Relaxed crystal structures

TaNb3O6 (R-3), relaxed in r2SCAN:
{"group": "R-3", "cell": {"a": 8.074, "c": 14.534}, "sites": [["Ta", "6c", 0, 0, 0.2767], ["Nb", "18f", 0.2078, 0.188, 0.077], ["O", "18f", 0.4281, 0.1755, -0.0026], ["O", "18f", 0.1785, -0.0225, 0.1766]]}

Ta3NbO6 (R-3), relaxed in r2SCAN:
{"group": "R-3", "cell": {"a": 8.047, "c": 14.531}, "sites": [["Nb", "6c", 0, 0, 0.278], ["Ta", "18f", 0.2086, 0.1876, 0.077], ["O", "18f", 0.4254, 0.1723, -0.0034], ["O", "18f", 0.1819, -0.0229, 0.1756]]}

Sr2TaNbO6 (P4/mcc), relaxed in r2SCAN:
{"group": "P4/mcc", "cell": {"a": 5.695, "c": 8.08}, "sites": [["Sr", "4f", 0, 0.5, 0.25], ["Nb", "2b", 0, 0, 0], ["Ta", "2d", 0.5, 0.5, 0], ["O", "2a", 0, 0, 0.25], ["O", "2c", 0.5, 0.5, 0.25], ["O", "8m", 0.2807, 0.2258, 0]]}

NaTa2NbO6 (Immm), no spin, relaxed in r2SCAN:
{"group": "Immm", "cell": {"a": 7.115, "b": 10.313, "c": 6.474}, "sites": [["Na", "4j", 0.5, 0, 0.2654], ["Ta", "8n", 0.2288, 0.222, 0], ["Nb", "4i", 0, 0, 0.1982], ["O", "16o", 0.1967, 0.1352, 0.2748], ["O", "4g", 0, 0.3277, 0], ["O", "4h", 0, 0.3319, 0.5]]}

CaTa2NbO6 (Immm), relaxed in r2SCAN:
{"group": "Immm", "cell": {"a": 7.12, "b": 10.246, "c": 6.623}, "sites": [["Ca", "4j", 0.5, 0, 0.2557], ["Ta", "8n", 0.2283, 0.2189, 0], ["Nb", "4i", 0, 0, 0.1868], ["O", "16o", 0.1978, 0.1375, 0.2781], ["O", "4g", 0, 0.3332, 0], ["O", "4h", 0, 0.3393, 0.5]]}

SrTa2NbO6 (Immm), relaxed in r2SCAN:
{"group": "Immm", "cell": {"a": 7.169, "b": 10.484, "c": 6.661}, "sites": [["Sr", "4j", 0.5, 0, 0.2574], ["Ta", "8n", 0.2287, 0.2178, 0], ["Nb", "4i", 0, 0, 0.1854], ["O", "16o", 0.1961, 0.1388, 0.2764], ["O", "4g", 0, 0.3238, 0], ["O", "4h", 0, 0.3301, 0.5]]}
